Relaxed structures: amorphous Ta51Bi36La13 oxide

A learned potential made each cell by melting and quenching, and DFT then relaxed it at 0 K.

A cell of the glass, with its volume free (Bi12La5O68Ta17), relaxed in r2SCAN+rVV10:
102
Lattice="11.3934 0 0 0 11.3934 0 0 0 11.3934" pbc="T T T"
O 7.16 0.034 0.144
O 5.3 6.243 0.079
O 10.64 6.958 0.267
O 3.385 4.294 0.388
O 8.113 7.468 0.693
Ta 0.069 2.51 0.819
O 5.887 8.869 1.004
O 1.823 1.989 1.23
O 9.196 10.751 1.363
Ta 3.585 0.997 1.518
O 6.531 4.344 1.504
O 0.862 8.498 1.493
Bi 0.707 10.666 1.458
O 4.785 2.56 1.676
Ta 6.782 10.508 1.753
O 10.9 3.844 2.034
Bi 6.623 6.654 2.015
Bi 2.047 5.139 2.073
O 5.102 11.271 2.121
O 10.897 1.301 2.425
La 9.922 7.971 2.377
O 2.514 11.152 2.576
O 7.551 0.698 2.83
O 7.819 9.382 3.028
Bi 6.194 2.898 3.241
O 8.508 6.149 3.202
O 10.882 10.249 3.235
Ta 9.392 0.3 3.272
O 3.269 6.447 3.271
O 2.271 3.638 3.646
O 0.515 5.932 3.622
Bi 3.757 9.424 3.833
Bi 11.183 3.227 4.113
O 5.801 7.652 4.135
O 1.524 8.58 4.098
O 4.393 2.024 4.342
O 4.997 4.541 4.251
O 9.407 1.945 4.41
O 5.744 10.392 4.599
Ta 1.809 6.82 4.658
O 9.751 7.84 4.817
O 9.173 10.845 4.994
Ta 8.864 6.176 5.097
Ta 3.433 3.48 5.173
Ta 4.991 6.314 5.15
Bi 7.473 9.372 5.263
O 10.054 4.729 5.379
O 6.994 5.697 5.448
O 3.052 10.678 5.384
O 3.57 7.807 5.476
La 0.204 9.807 5.557
O 3.074 5.402 5.672
Bi 4.787 0.302 6.061
O 1.996 2.768 6.198
O 0.229 0.732 6.342
O 0.917 6.946 6.347
La 9.259 1.259 6.867
O 4.609 3.294 6.928
O 5.142 6.518 7.035
O 7.554 11.011 7.007
O 8.839 6.558 7.05
Bi 2.898 7.214 7.647
O 10.355 10.009 7.611
O 5.246 10.144 7.622
Ta 1.22 1.667 7.663
La 10.854 5.287 7.711
O 8.41 3.394 7.77
O 1.722 9.307 7.75
O 3.24 1.034 7.86
Bi 7.006 5.5 7.857
O 11.186 2.822 8.028
O 5.748 1.195 8.587
O 1.65 5.478 8.613
Ta 4.313 2.555 8.658
Ta 6.71 10.925 8.721
Ta 0.232 9.771 8.915
O 0.92 0.222 8.967
O 2.359 2.795 9.155
O 8.398 0.93 9.288
O 0.058 7.779 9.295
La 3.421 10.434 9.287
O 4.164 4.524 9.381
O 6.792 7.324 9.356
O 9.316 5.395 9.487
O 3.9 7.979 9.712
O 8.135 9.893 9.671
Bi 8.627 3.344 9.864
O 5.614 9.903 10.04
O 6.741 4.327 10.075
Ta 2.321 4.534 10.091
Bi 9.027 7.474 10.126
O 4.949 2.473 10.519
O 1.627 9.429 10.537
Ta 5.534 7.992 10.572
O 10.51 10.003 10.587
Ta 9.017 11.216 10.821
O 0.67 3.804 10.921
O 2.069 6.303 11.107
Ta 0.882 7.719 11.11
O 10.264 1.41 11.196
O 3.45 0.291 11.284
Ta 5.309 4.136 11.386

A cell of the glass, with its volume free (Bi12La4O69Ta18), relaxed in r2SCAN+rVV10:
103
Lattice="11.5707 0 0 0 11.5707 0 0 0 11.5707" pbc="T T T"
O 9.747 4.394 0.113
O 5.941 7.298 0.055
O 10.818 8.346 0.171
Ta 4.851 8.862 0.45
La 1.197 7.013 0.59
O 10.253 1.126 0.746
O 8.098 8.902 0.69
O 3.612 7.592 1.305
La 6.159 5.483 1.442
O 1.04 0.041 1.472
O 5.952 0.702 1.562
O 2.166 5.004 1.579
Bi 3.719 0.486 1.729
O 8.286 2.846 1.992
Ta 9.77 4.698 2.017
Bi 9.586 8.307 2.031
O 5.292 9.76 2.004
O 8.297 5.871 2.051
O 11.064 6.008 2.062
O 8.237 0.049 2.189
Ta 9.478 1.473 2.376
O 2.933 2.434 2.385
O 10.907 3.02 2.575
O 1.169 8.557 2.633
O 10.495 10.256 2.606
Ta 0.768 10.346 2.94
O 4.555 4.832 2.986
Ta 6.622 11.06 3.049
Ta 2.773 4.119 3.092
O 2.779 10.696 3.32
O 7.642 9.34 3.432
Bi 3.543 8.28 3.453
O 4.886 0.436 3.677
O 5.5 7.025 3.816
O 9.472 4.366 4.046
O 1.098 4.172 4.16
O 9.987 1.419 4.297
O 2.898 6.278 4.49
O 7.296 0.325 4.612
Ta 11.045 3.036 4.647
O 8.396 7.066 4.648
O 5.317 9.562 4.592
Ta 6.882 8.194 4.836
O 0.464 10.565 4.822
O 6.437 4.453 4.929
O 3.766 3.776 4.978
Ta 4.872 5.518 5.042
Ta 3.948 11.059 5.183
Bi 0.822 6.157 5.291
Bi 5.954 2.032 5.491
O 3.015 1.026 5.603
Bi 8.419 5.158 5.744
O 2.809 9.629 5.747
Bi 9.12 10.685 5.661
O 0.612 2.195 5.828
O 10.574 4.205 6.186
O 6.151 6.812 6.208
O 7.527 9.252 6.272
O 5.303 11.515 6.44
Ta 0.923 9.742 6.521
O 7.743 2.685 6.634
Bi 2.685 2.904 6.65
O 1.081 7.888 6.765
O 4.276 5.53 6.916
O 1.427 5.154 7.008
O 10.645 9.773 6.991
O 4.913 2.531 7.401
O 8.28 11.488 7.448
O 10.186 1.842 7.838
Ta 8.359 1.704 8.088
Bi 11.401 3.604 8.134
O 1.509 10.602 8.071
Ta 5.795 6.12 8.198
La 6.233 10.178 8.211
La 2.503 6.698 8.516
O 7.116 4.911 8.648
O 3.847 8.895 8.6
O 9.905 4.899 8.848
O 6.535 7.739 8.792
O 4.137 11.466 9.041
O 6.604 1.095 9.058
Ta 4.666 1.671 9.137
O 3.003 2.674 9.151
O 4.499 5.933 9.491
O 8.508 9.381 9.502
Ta 2.694 10.041 9.55
O 8.543 2.705 9.746
Bi 10.674 9.132 9.671
O 1.558 8.519 9.989
Ta 8.565 4.644 10.184
O 10.822 11.15 10.224
O 1.553 5.417 10.276
O 1.929 0.102 10.499
O 8.356 6.537 10.569
Ta 7.5 8.241 10.621
O 6.008 9.629 10.636
O 0.568 2.495 10.831
O 4.961 2.156 10.957
Bi 2.388 3.628 11.037
Ta 0.331 0.669 11.301
O 6.996 4.069 11.378
O 3.419 9.881 11.391
Bi 7.069 1.851 11.535

A cell of the glass, with its volume free (Bi13La4O68Ta17), relaxed in r2SCAN+rVV10:
102
Lattice="11.743 0 0 0 11.743 0 0 0 11.743" pbc="T T T"
Bi 11.042 5.291 0.122
Ta 3.198 4.429 0.221
O 8.597 11.002 0.23
Bi 1.23 1.445 0.53
Ta 1.296 9.495 0.479
Ta 7.409 5.199 0.745
O 3.172 6.227 0.923
O 6.565 6.946 0.858
O 5.233 4.255 1.041
O 1.872 11.193 0.966
O 7.864 3.297 1.13
O 9.115 5.799 1.159
O 8.814 8.717 1.732
Bi 5.223 10.825 1.711
O 11.529 3.818 1.801
O 4.139 8.6 1.78
O 1.358 8.283 1.946
O 9.678 1.579 2.039
O 2.687 3.618 1.965
Ta 8.535 10.544 2.029
O 7.062 0.367 2.141
O 10.496 10.738 2.196
O 0.614 1.135 2.623
Ta 2.879 7.315 2.61
O 6.716 9.705 2.702
O 7.052 5.087 2.823
Bi 9.045 3.532 3.028
Ta 1.066 4.075 3.152
Bi 5.181 4.161 3.17
O 1.753 5.823 3.222
La 7.255 7.475 3.204
Ta 10.842 0.446 3.363
O 4.575 6.26 3.357
O 8.773 11.41 3.91
O 7.235 2.54 3.965
O 5.402 11.725 4.145
Ta 7.151 0.694 4.158
O 11.336 4.44 4.408
O 8.976 6.385 4.44
O 3.035 7.993 4.397
O 1.523 2.783 4.464
O 10.333 1.944 4.559
O 11.536 11.123 4.869
Ta 4.215 6.835 5.399
O 6.046 7.308 5.435
O 3.936 5.06 5.736
O 2.548 0.642 5.781
Ta 11.392 3.087 5.81
Bi 4.387 11.046 6.024
O 7.532 0.614 6.126
Bi 3.086 2.831 6.12
Ta 9.308 7.078 6.1
O 8.436 8.704 6.126
Ta 1.012 11.4 6.273
O 5.043 1.387 6.377
O 2.129 9.89 6.379
O 1.195 3.916 6.696
O 11.077 7.318 6.675
O 10.014 3.705 6.805
O 0.112 1.376 6.868
O 4.005 7.671 7.117
O 6.11 10.063 7.324
Ta 6.525 1.637 7.563
O 8.666 6.218 7.646
La 8.688 10.611 7.628
O 7.446 3.183 7.726
Bi 6.173 7.984 7.692
O 0.598 11.01 8.148
O 2.68 2.271 8.269
O 4.062 11.317 8.522
O 11.268 5.298 8.643
La 2.516 9.183 8.582
Bi 9.215 4.333 8.738
Ta 11.019 7.279 8.681
O 10.074 8.939 8.729
O 6.975 0.297 8.847
O 9.873 0.585 8.824
O 5.139 2.261 8.847
Bi 1.465 4.361 8.804
Ta 11.662 0.908 9.106
O 1.026 7.539 9.111
O 0.139 2.748 9.183
O 4.824 8.888 9.342
O 7.468 9.562 9.472
Ta 3.519 1.178 9.607
Ta 5.782 10.565 9.653
O 1.795 0.502 10.097
O 10.012 6.77 10.284
O 4.321 4.722 10.435
O 7.21 4.875 10.636
O 5 0.272 10.715
Bi 5.794 3.125 10.77
O 2.621 8.948 11.044
O 11.194 0.868 11.111
O 10.046 3.662 11.057
La 9.126 8.804 11.053
O 3.516 2.395 11.187
O 1.496 4.417 11.194
O 11.458 9.384 11.344
Bi 4.757 7.803 11.558
O 5.822 9.774 11.567
Bi 9.168 1.691 11.675

A cell of the glass, with its volume free (Bi12La5O68Ta17), relaxed in r2SCAN+rVV10:
102
Lattice="11.5122 0 0 0 11.5122 0 0 0 11.5122" pbc="T T T"
O 6.07 8.847 0.018
O 0.595 6.38 0.18
O 1.132 9.217 0.256
O 0.021 1.275 0.387
O 4.299 2.563 0.534
Ta 6.283 10.827 0.53
O 2.523 4.68 0.822
O 7.331 5.719 0.847
Ta 11.161 7.926 0.788
O 8.108 10.299 0.888
Bi 5.142 5.211 0.965
Ta 2.767 9.91 1.051
Bi 2.075 2.01 1.167
O 6.608 1.082 1.321
O 11.463 4.072 1.433
O 9.544 7.028 1.376
O 4.642 10.728 1.5
O 3.549 8.262 1.611
Ta 10.396 2.4 1.792
Ta 1.261 5.438 2.027
O 10.598 9.445 1.951
O 9.468 0.649 2.115
Ta 5.228 2.081 2.204
Ta 7.937 6.854 2.363
O 5.751 3.833 2.517
O 5.913 6.821 2.55
O 0.613 7.265 2.488
O 2.083 10.527 2.663
O 3.517 1.531 2.855
Ta 9.265 10.444 2.887
O 0.241 1.957 2.992
O 3.009 6.03 2.99
O 9.281 3.149 3.106
Ta 4.253 7.533 3.318
O 8.199 8.579 3.358
O 8.443 5.776 3.716
O 1.011 4.641 3.784
O 5.513 8.995 3.79
O 7.573 10.955 3.823
O 5.766 1.399 3.953
Bi 4.133 11.033 3.989
Bi 0.929 9.032 4.19
Bi 7.806 1.71 4.368
O 3.082 8.801 4.357
O 10.238 10.678 4.424
La 11.051 3.209 4.903
O 4.478 6.584 5.001
Ta 7.027 9.455 5.02
La 2.588 5.206 5.431
O 2.702 0.014 5.519
O 6.897 3.303 5.626
Bi 7.574 5.7 5.777
O 1.27 7.214 5.772
O 5.689 10.529 5.887
O 2.754 2.913 6.101
O 6.593 7.842 6.065
O 9.205 4.103 6.349
O 0.649 9.728 6.316
O 0.283 1.386 6.391
O 8.236 9.896 6.436
Bi 4.423 8.198 6.577
O 8.348 1.245 6.721
Ta 2.129 1.296 6.666
O 0.246 4.507 6.691
La 10.25 11.01 6.963
O 9.273 6.527 7.084
Ta 7.622 2.912 7.364
Ta 0.753 8.065 7.41
O 4.141 6.273 7.585
O 6.627 4.715 7.788
Ta 10.333 4.971 7.851
La 6.689 11.115 8.046
O 10.652 8.886 8.138
O 0.287 6.42 8.338
O 2.266 8.587 8.34
O 2.822 0.684 8.367
O 6.288 1.991 8.353
O 5.353 9.118 8.538
O 8.948 3.495 8.662
Ta 5.236 5.407 8.898
Bi 8.849 7.904 8.861
O 3.724 4.102 8.984
O 11.133 0.801 9.139
O 8.641 10.64 9.186
O 11.3 4.015 9.339
O 6.362 6.864 9.494
O 9.466 5.953 9.597
Bi 1.902 10.593 9.618
Bi 4.483 2.261 9.861
La 1.805 5.207 10.022
Ta 11.337 2.286 10.225
Ta 4.984 8.24 10.162
O 4.041 6.538 10.344
O 1.679 2.685 10.428
O 5.874 4.152 10.416
O 5.949 11.462 10.373
O 3.53 9.46 10.579
Bi 8.31 4.474 10.698
O 10.113 8.615 10.784
Bi 9.754 10.751 10.96
O 9.699 2.756 11.339
O 2.57 0.114 11.498

A cell of the glass, with its volume free (Bi12La4O69Ta18), relaxed in r2SCAN+rVV10:
103
Lattice="11.7174 0 0 0 11.7174 0 0 0 11.7174" pbc="T T T"
O 10.071 2.644 0.243
O 10.179 6.007 0.17
Bi 0.661 10.007 0.151
O 4.774 1.421 0.257
O 0.529 4.179 0.258
O 5.481 5.143 0.413
O 5.746 10.309 0.375
Ta 9.521 0.914 0.811
O 2.912 10.995 0.843
O 2.126 2.016 0.904
O 2.946 5.387 0.911
O 10.9 11.415 1.049
Ta 10.581 4.422 1.135
O 4.46 7.658 1.101
Ta 6.862 3.983 1.155
O 7.608 0.455 1.299
O 1.326 7.848 1.296
O 8.636 4.45 1.468
O 7.043 8.493 1.92
Bi 1.876 3.782 2.084
Ta 4.477 5.916 2.07
O 11.4 5.546 2.428
O 6.579 2.757 2.518
La 4.425 10.107 2.476
O 11.315 2.979 2.6
O 4.203 4.052 2.646
O 6.456 5.635 2.562
O 9.193 1.488 2.841
O 5.378 0.422 3.101
Ta 1.55 7.801 3.148
Ta 7.135 0.92 3.23
O 2.103 9.571 3.208
O 2.891 6.379 3.31
O 8.947 6.854 3.326
Ta 7.091 7.332 3.297
O 5.103 7.423 3.698
O 11.516 7.831 3.836
Ta 10.205 2.641 4.09
Ta 10.548 6.113 4.108
O 7.722 11.061 4.148
O 9.543 4.347 4.248
Bi 4.823 3.162 4.509
Bi 9.243 9.647 4.539
O 0.529 5.219 4.732
O 2.666 3.194 4.829
O 7.211 1.974 4.905
O 7.464 8.444 4.854
O 4.324 10.172 4.876
O 5.103 5.152 5.054
O 2.414 7.975 5.245
Ta 4.031 6.694 5.339
O -0.001 2.709 5.356
O 9.669 1.404 5.558
Bi 2.302 10.114 5.56
Ta 1.506 4.189 5.942
O 10.242 6.531 5.904
O 2.779 5.542 6.334
La 6.049 9.765 6.388
O 9.097 10.064 6.546
O 5.014 7.539 6.587
Ta 7.822 1.464 6.715
O 0.363 9.167 6.813
O 0.106 0.137 7.063
O 6.582 0.177 7.086
Ta 11.067 1.844 7.117
O 9.804 3.599 7.089
O 1.373 2.737 7.369
O 0.314 5.13 7.44
O 8.156 6.004 7.39
Ta 10.035 5.401 7.503
O 3.376 10.013 7.576
O 4.295 3.242 7.722
Bi 1.087 7.431 7.849
O 9.332 0.977 7.898
O 7.283 2.748 7.898
Bi 3.164 1.545 7.965
Bi 10.645 10.254 7.963
O 10.649 7.353 8.367
O 6.781 8.763 8.411
Ta 7.18 6.989 8.64
O 11.18 2.277 8.987
O 5.758 6.002 9.275
O 10.051 5.007 9.401
Ta 3.145 10.063 9.423
La 8.943 2.721 9.625
O 1.594 8.887 9.585
La 0.921 3.967 9.659
Bi 4.761 4.108 9.694
O 2.984 5.237 9.687
O 4.2 11.674 9.822
O 2.721 2.234 9.928
O 8.413 7.143 10.042
O 0.564 6.427 10.173
O 4.239 8.782 10.212
O 1.765 11.338 10.299
Ta 10.404 7.053 10.35
O 8.955 0.56 10.808
O 10.717 8.782 10.932
Bi 6.376 0.364 11.086
Bi 2.532 6.904 11.1
O 7.138 2.969 11.33
Ta 3.034 0.867 11.484
Bi 6.015 8.336 11.484

A cell of the glass, with its volume free (Bi12La5O68Ta17), relaxed in r2SCAN+rVV10:
102
Lattice="11.385 0 0 0 11.385 0 0 0 11.385" pbc="T T T"
O 7.058 4.036 0.018
O 6.274 7.561 0.113
O 5.815 1.129 0.24
O 2.586 1.237 0.164
O 3.381 7.315 0.202
Bi 9.295 3.742 0.665
Bi 2.745 5.31 0.793
Ta 7.655 0.261 0.897
Ta 5.839 2.933 0.949
Ta 0.999 1.624 1.146
O 8.683 7.123 1.05
O 10.802 5.09 1.683
O 5.28 5.616 1.743
O 8.896 10.447 1.739
Bi 3.625 10.989 1.67
O 7.52 2.023 1.882
O 1.581 3.222 1.853
La 11.236 9.856 1.968
Ta 6.84 6.554 2.118
O 1.648 0.162 2.283
O 10.691 1.33 2.335
O 8.304 5.247 2.495
Ta 10.098 6.624 2.495
O 0.338 7.604 2.508
O 6.594 8.427 2.525
O 6.573 11.008 2.5
O 2.626 9.139 2.619
O 5.319 3.123 2.761
O 2.405 5.955 2.931
O 9.236 8.397 3.286
O 4.225 0.667 3.415
Ta 7.787 9.615 3.399
Ta 2.235 7.755 3.746
Bi 0.944 4.199 3.837
Bi 6.262 1.459 3.866
O 6.582 6.306 3.991
O 11.283 10.706 4.106
Ta 10.222 1.171 4.199
O 2.904 3.483 4.277
La 4.546 5.134 4.259
O 10.281 6.035 4.289
O 8.625 11.273 4.369
O 9.118 2.625 4.513
O 0.433 2.159 4.744
O 3.789 7.486 4.665
La 8.289 4.842 4.918
Bi 2.862 1.479 5.043
O 1.07 8.457 5.148
O 7.027 9.397 5.174
O 6.317 3.717 5.413
O 1.454 5.461 5.743
O 4.832 1.66 5.929
Ta 0.127 10.132 5.915
O 10.489 0.42 6.213
O 9.986 9.074 6.237
Bi 11.138 6.811 6.414
O 1.895 10.943 6.364
Bi 8.3 10.541 6.619
O 4.226 5.389 6.749
O 7.932 6.519 6.814
Bi 5.622 7.988 6.84
Ta 6.105 2.627 7.007
O 10.023 4.74 6.985
O 7.224 1.19 7.141
O 2.383 3.084 7.073
Bi 11.253 2.609 7.215
O 3.741 8.975 7.35
Ta 2.55 4.961 7.409
O 0.57 9.55 7.904
O 7.281 4.08 7.955
O 6.562 9.558 8.026
Ta 2.578 10.194 8.022
O 1.257 6.382 8.132
Ta 8.597 5.502 8.208
O 3.652 0.249 8.52
O 9.567 2.228 8.598
O 5.078 2.72 8.586
O 10.125 6.813 8.712
O 0.667 1.078 8.832
O 0.74 3.927 8.853
O 4.985 7.223 8.984
O 3.198 4.779 9.221
O 9.901 10.72 9.255
Bi 5.904 11.247 9.328
La 2.801 2.335 9.471
Ta 0.069 5.551 9.543
La 5.564 4.869 9.569
O 7.568 6.33 9.576
Ta 10.343 1.152 9.852
O 2.064 9.652 9.853
Ta 0.14 9.793 9.881
O 9.753 4.731 10.101
O 4.66 9.935 10.49
Ta 4.719 8.089 10.608
Bi 8.351 8.136 10.58
O 7.293 10.392 10.877
O 10.833 8.51 10.979
O 11.256 2.413 11.141
O 0.964 5.934 11.073
O 8.865 1.275 11.152
O 4.369 3.504 11.292
O 0.147 11.169 11.263
